Relaxed surfaces of Ti3Cu2O (P4132)

Miller indices refer to the conventional cell with roughly a = 6.7 Å. A slab's termination, or an adsorbate's site, needn't be the most stable one. Unless it was free, the lattice is the bulk crystal's, which may come from another functional.

A (110) slab with Cu4Ti2O2 beyond the crystal's formula (Cu24O12Ti32), relaxed in r2SCAN:
68
Lattice="6.6971 0 0 0 9.4827 0 0 0 27.9067" pbc="T T F"
Cu 2.748 2.381 7.515
Cu 2.279 9.439 7.508
Cu 1.069 4.009 8.107
Cu 3.959 7.829 8.101
O 5.866 1.181 8.268
Ti 6.423 8.711 8.51
Ti 5.324 3.133 8.573
Ti 5.817 5.941 8.823
Ti 4.134 0.771 9.12
Ti 0.914 1.559 9.101
O 4.221 4.722 9.213
O 0.786 7.106 9.203
Ti 2.52 5.941 9.45
Ti 3.085 3.168 10.075
Ti 1.943 8.653 10.091
O 2.516 1.173 10.393
Cu 0.461 4.041 10.418
Cu 4.565 7.795 10.416
Cu 5.505 2.362 11.112
Cu 6.219 9.478 11.097
Ti 4.69 5.171 11.202
Ti 0.328 6.644 11.191
Ti 1.356 1.976 11.95
Ti 3.67 0.387 11.956
Cu 2.147 4.741 12.072
Cu 2.872 7.094 12.067
Cu 3.816 3.045 12.777
O 5.862 5.917 12.77
Cu 1.206 8.794 12.77
Ti 6.388 3.931 13.175
Ti 5.329 7.908 13.159
Ti 5.865 1.178 13.557
Ti 4.188 5.502 13.948
O 0.843 2.371 13.952
Ti 0.839 6.342 13.959
O 4.192 9.473 13.954
Ti 2.517 1.183 14.35
Ti 1.98 3.936 14.748
Ti 3.039 7.913 14.731
Cu 4.554 3.05 15.137
O 2.514 5.927 15.137
Cu 0.467 8.799 15.13
Cu 6.22 4.75 15.84
Cu 5.496 7.103 15.835
Ti 4.705 0.386 15.957
Ti 0.321 1.975 15.95
Ti 3.677 5.2 16.716
Ti 1.341 6.673 16.705
Cu 2.157 -0.001 16.795
Cu 2.87 2.367 16.809
O 5.865 1.189 17.514
Cu 1.217 4.049 17.491
Cu 3.81 7.804 17.488
Ti 5.291 3.191 17.816
Ti 6.433 8.676 17.831
Ti 5.868 5.903 18.457
O 4.135 4.738 18.705
O 0.873 7.122 18.694
Ti 4.262 0.802 18.806
Ti 0.785 1.59 18.786
Ti 2.469 5.904 19.083
Ti 1.976 8.711 19.334
Ti 3.075 3.133 19.396
O 2.517 1.181 19.639
Cu 0.611 4.015 19.806
Cu 4.418 7.835 19.8
Cu 5.628 2.405 20.399
Cu 6.096 9.463 20.391

A (110) slab with Cu8Ti2O4 beyond the crystal's formula (Cu52O26Ti68), relaxed in r2SCAN:
146
Lattice="6.6971 0 0 0 18.9653 0 0 0 31.3037" pbc="T T F"
O 2.515 15.406 7.681
Cu 6.191 14.238 8.283
Cu 5.532 16.575 8.282
Ti 3.519 14.466 8.878
Ti 1.509 16.344 8.877
Cu 2.685 2.364 9.195
Cu 2.339 9.479 9.198
Cu 2.89 11.895 9.174
Cu 2.136 18.915 9.174
Cu 1.068 4.02 9.815
Cu 3.957 7.826 9.817
Cu 1.219 13.586 9.842
Cu 3.806 17.224 9.845
O 5.821 1.194 9.964
O 5.903 10.65 9.966
Ti 5.42 12.601 10.181
Ti 6.304 18.209 10.177
Ti 5.302 3.142 10.271
Ti 6.422 8.701 10.271
Ti 5.863 5.923 10.513
Ti 5.861 15.405 10.471
Ti 4.069 0.787 10.777
Ti 0.879 1.587 10.812
Ti 4.147 10.256 10.811
Ti 0.957 11.058 10.779
O 4.221 4.732 10.908
O 0.81 7.115 10.915
O 4.222 14.195 10.89
O 0.804 16.616 10.891
Ti 2.513 5.921 11.16
Ti 2.513 15.405 11.265
Ti 3.108 12.644 11.721
Ti 1.915 18.168 11.723
Ti 3.077 3.185 11.782
Ti 1.946 8.663 11.79
O 2.498 1.195 12.092
Cu 0.451 4.051 12.125
Cu 4.573 7.796 12.128
O 2.528 10.651 12.092
Cu 0.466 13.53 12.13
Cu 4.56 17.282 12.133
Cu 6.216 0.011 12.8
Cu 5.494 2.37 12.806
Cu 6.228 9.475 12.808
Cu 5.507 11.835 12.799
Ti 4.682 5.192 12.897
Ti 0.34 6.651 12.901
Ti 4.72 14.632 12.884
Ti 0.304 16.183 12.887
Ti 3.661 0.387 13.631
Ti 1.364 11.46 13.634
Ti 1.35 1.98 13.657
Ti 3.677 9.87 13.656
Cu 2.146 4.747 13.77
Cu 2.881 7.097 13.772
Cu 2.163 14.218 13.777
Cu 2.864 16.592 13.779
Cu 3.813 3.052 14.473
O 5.858 5.922 14.472
Cu 1.214 8.795 14.475
Cu 3.823 12.525 14.47
O 5.86 15.403 14.471
Cu 1.204 18.287 14.473
Ti 6.393 3.936 14.863
Ti 5.333 7.908 14.871
Ti 6.401 13.417 14.854
Ti 5.327 17.392 14.859
Ti 5.853 1.186 15.258
Ti 5.871 10.655 15.259
Ti 0.838 6.346 15.645
Ti 0.836 15.814 15.647
O 4.185 18.959 15.649
O 0.836 2.373 15.653
Ti 4.187 5.498 15.659
O 4.185 9.471 15.65
O 0.837 11.85 15.654
Ti 4.185 14.994 15.656
Ti 2.522 1.188 16.044
Ti 2.504 10.658 16.045
Ti 1.984 3.936 16.432
Ti 3.044 7.908 16.441
Ti 1.978 13.417 16.444
Ti 3.052 17.392 16.449
Cu 4.563 3.048 16.829
O 2.509 5.922 16.832
Cu 0.464 8.792 16.83
Cu 4.553 12.521 16.83
O 2.511 15.405 16.832
Cu 0.474 18.283 16.833
Cu 6.23 4.746 17.531
Cu 5.494 7.096 17.533
Cu 6.212 14.217 17.524
Cu 5.512 16.591 17.526
Ti 0.328 1.974 17.647
Ti 4.699 9.864 17.646
Ti 4.712 0.383 17.669
Ti 0.312 11.457 17.673
Ti 3.689 5.193 18.402
Ti 1.333 6.652 18.406
Ti 3.652 14.626 18.416
Ti 1.372 16.177 18.419
Cu 2.159 0.008 18.505
Cu 2.88 2.369 18.495
Cu 2.145 9.473 18.498
Cu 2.867 11.833 18.503
O 5.877 1.192 19.211
Cu 1.225 4.048 19.176
Cu 3.799 7.793 19.178
O 5.846 10.649 19.211
Cu 1.211 13.527 19.17
Cu 3.814 17.279 19.173
Ti 5.295 3.18 19.514
Ti 6.425 8.658 19.521
Ti 5.264 12.641 19.58
Ti 6.456 18.165 19.583
Ti 5.862 15.404 20.039
Ti 5.862 5.923 20.144
O 4.158 4.728 20.389
O 0.872 7.112 20.395
O 4.152 14.193 20.412
O 0.873 16.614 20.413
Ti 4.305 0.786 20.524
Ti 0.799 1.587 20.493
Ti 4.227 10.256 20.491
Ti 0.72 11.056 20.526
Ti 2.514 5.92 20.79
Ti 2.513 15.404 20.832
Ti 3.073 3.143 21.032
Ti 1.953 8.702 21.033
Ti 2.956 12.599 21.125
Ti 2.071 18.207 21.123
O 2.554 1.193 21.338
O 2.473 10.65 21.339
Cu 0.609 4.018 21.486
Cu 4.416 7.824 21.489
Cu 0.457 13.584 21.458
Cu 4.568 17.223 21.461
Cu 5.688 2.364 22.105
Cu 6.034 9.479 22.108
Cu 5.485 11.893 22.129
Cu 6.238 18.914 22.129
Ti 4.857 14.465 22.426
Ti 0.17 16.343 22.425
Cu 2.183 14.235 23.021
Cu 2.842 16.572 23.021
O 5.863 15.403 23.622

A (110) slab with Ti8O4 beyond the crystal's formula (Cu16O12Ti32), relaxed in r2SCAN:
60
Lattice="6.6971 0 0 0 9.4827 0 0 0 26.5687" pbc="T T F"
O 5.865 1.179 7.429
Ti 5.338 3.17 7.919
Ti 6.386 8.671 7.922
Ti 5.862 5.923 8.206
O 4.121 4.714 8.489
O 0.912 7.136 8.501
Ti 4.23 0.821 8.563
Ti 0.792 1.539 8.565
Ti 2.518 5.925 8.93
Ti 3.087 3.152 9.437
Ti 1.931 8.701 9.451
Cu 0.535 4.052 9.584
Cu 4.485 7.796 9.586
O 2.509 1.184 9.726
Cu 5.535 2.379 10.423
Cu 6.187 9.468 10.426
Ti 4.703 5.124 10.512
Ti 0.315 6.712 10.517
Ti 3.644 0.375 11.305
Ti 1.381 2.001 11.311
Cu 2.133 4.746 11.4
Cu 2.894 7.103 11.405
Cu 3.823 3.046 12.103
O 5.852 5.925 12.063
Cu 1.2 8.804 12.104
Ti 6.391 3.934 12.493
Ti 5.336 7.911 12.502
Ti 5.859 1.183 12.869
O 0.834 2.365 13.288
Ti 4.189 5.496 13.298
Ti 0.839 6.349 13.27
O 4.182 9.48 13.28
Ti 2.51 1.179 13.699
Ti 1.987 3.933 14.066
Ti 3.042 7.91 14.074
Cu 4.549 3.041 14.464
O 2.503 5.92 14.505
Cu 0.474 8.798 14.465
Cu 6.242 4.741 15.162
Cu 5.481 7.098 15.168
Ti 4.73 0.36 15.257
Ti 0.296 1.986 15.263
Cu 2.838 2.377 16.142
Ti 3.664 5.132 16.05
Ti 1.355 6.721 16.056
Cu 2.186 9.466 16.145
O 5.858 1.177 16.841
Cu 1.137 4.049 16.981
Cu 3.884 7.793 16.983
Ti 5.28 3.143 17.116
Ti 6.435 8.693 17.131
Ti 5.867 5.92 17.638
Ti 4.142 0.823 18.004
Ti 0.88 1.541 18.006
O 4.261 4.709 18.066
O 0.773 7.13 18.079
Ti 2.514 5.922 18.361
Ti 3.037 3.173 18.645
Ti 1.989 8.674 18.648
O 2.517 1.183 19.138

A (110) slab with Ti13O7 beyond the crystal's formula (Cu34O24Ti64), relaxed in r2SCAN:
122
Lattice="6.6971 0 0 0 18.9653 0 0 0 26.5687" pbc="T T F"
O 5.842 1.195 7.456
Cu 3.845 7.927 7.483
O 5.934 10.831 7.474
Ti 6.386 8.733 7.881
Ti 6.392 18.173 7.927
Ti 5.333 3.181 7.957
Ti 5.35 12.741 7.951
Ti 5.746 5.963 8.164
Ti 5.863 15.436 8.203
O 4.081 4.675 8.537
O 0.79 7.095 8.473
Ti 4.269 10.296 8.489
Ti 0.901 11.045 8.531
O 4.101 14.223 8.488
O 0.914 16.629 8.503
Ti 4.211 0.818 8.57
Ti 0.813 1.552 8.561
Ti 2.47 5.92 8.856
Ti 2.508 15.413 8.94
Ti 1.947 8.656 9.363
Ti 3.099 12.618 9.431
Ti 3.077 3.141 9.481
Ti 1.933 18.184 9.462
Cu 0.513 4.051 9.594
Cu 0.55 13.54 9.571
Cu 4.487 17.288 9.594
O 2.511 1.181 9.744
O 2.547 10.629 9.698
Cu 4.55 7.785 9.758
Cu 5.519 2.376 10.443
Cu 6.216 9.499 10.404
Cu 5.54 11.885 10.423
Cu 6.185 18.954 10.436
Ti 4.701 5.15 10.527
Ti 0.337 6.696 10.502
Ti 4.718 14.617 10.512
Ti 0.312 16.209 10.526
Ti 3.645 0.372 11.322
Ti 1.358 1.973 11.314
Ti 3.652 9.847 11.286
Ti 1.381 11.471 11.275
Cu 2.121 4.734 11.402
Cu 2.866 7.088 11.402
Cu 2.137 14.234 11.394
Cu 2.897 16.587 11.409
Cu 3.814 3.043 12.12
O 5.877 5.913 12.074
Cu 1.202 8.797 12.085
Cu 3.823 12.527 12.092
O 5.86 15.407 12.071
Cu 1.201 18.283 12.12
Ti 6.383 3.931 12.51
Ti 5.336 7.909 12.487
Ti 6.397 13.419 12.49
Ti 5.332 17.395 12.505
Ti 5.856 1.187 12.893
Ti 5.866 10.658 12.859
O 0.839 2.365 13.297
Ti 4.18 5.499 13.261
Ti 0.831 6.346 13.307
O 4.188 9.479 13.271
O 0.84 11.848 13.264
Ti 4.189 14.983 13.289
Ti 0.838 15.826 13.281
O 4.189 18.961 13.304
Ti 2.517 1.186 13.709
Ti 2.507 10.657 13.675
Ti 1.987 3.935 14.08
Ti 3.034 7.913 14.057
Ti 1.984 13.414 14.061
Ti 3.048 17.39 14.076
Cu 0.465 8.801 14.447
Cu 4.55 12.526 14.448
Cu 4.551 3.047 14.483
O 2.528 5.931 14.494
O 2.511 15.402 14.496
Cu 0.474 18.282 14.475
Cu 6.214 4.756 15.166
Cu 5.469 7.111 15.166
Ti 0.298 11.472 15.246
Cu 6.246 14.222 15.159
Cu 5.485 16.576 15.174
Ti 4.729 0.373 15.293
Ti 0.303 1.997 15.281
Ti 4.706 9.872 15.254
Ti 1.353 6.695 16.041
Ti 3.66 14.6 16.042
Ti 3.685 5.148 16.065
Cu 2.17 9.468 16.125
Cu 2.836 11.856 16.132
Ti 1.371 16.194 16.055
Cu 2.191 18.925 16.144
Cu 2.868 2.345 16.163
Cu 1.202 4.059 16.809
O 5.86 10.663 16.823
O 5.895 1.215 16.87
Cu 3.861 7.793 16.973
Cu 1.139 13.522 16.974
Cu 3.898 17.27 16.997
Ti 6.426 8.703 17.087
Ti 5.283 12.626 17.105
Ti 6.448 18.192 17.137
Ti 5.295 3.188 17.204
Ti 5.857 15.397 17.626
Ti 5.818 5.924 17.712
Ti 4.25 0.8 18.038
O 0.732 7.169 18.03
Ti 4.165 10.293 18.009
Ti 0.859 11.026 18
Ti 0.92 1.549 18.079
O 4.139 4.75 18.094
O 4.263 14.181 18.065
O 0.752 16.587 18.079
Ti 2.397 5.882 18.404
Ti 2.515 15.374 18.364
Ti 1.984 8.663 18.609
Ti 3.045 12.637 18.639
Ti 2.001 18.069 18.616
Ti 3.037 3.112 18.686
O 2.585 1.012 19.092
Cu 0.497 3.918 19.084
O 2.494 10.65 19.109
